Relaxed surfaces of BaMgGe (P4/nmm)

Miller indices refer to the conventional cell with roughly a = 4.6 Å, c = 7.9 Å. A slab's termination, or an adsorbate's site, needn't be the most stable one. Unless it was free, the lattice is the bulk crystal's, which may come from another functional.

A (001) slab (4 Ba, 4 Ge and 4 Mg atoms), relaxed in r2SCAN:
12
Lattice="4.676 0 0 0 4.676 0 0 0 29.031" pbc="T T F"
Ba 1.169 1.169 7.889
Ge 3.507 3.507 8.956
Mg 3.507 1.169 10.564
Mg 1.169 3.507 10.564
Ge 1.169 1.169 12.178
Ba 3.507 3.507 13.245
Ba 1.169 1.169 15.786
Ge 3.507 3.507 16.853
Mg 3.507 1.169 18.467
Mg 1.169 3.507 18.467
Ge 1.169 1.169 20.075
Ba 3.507 3.507 21.142
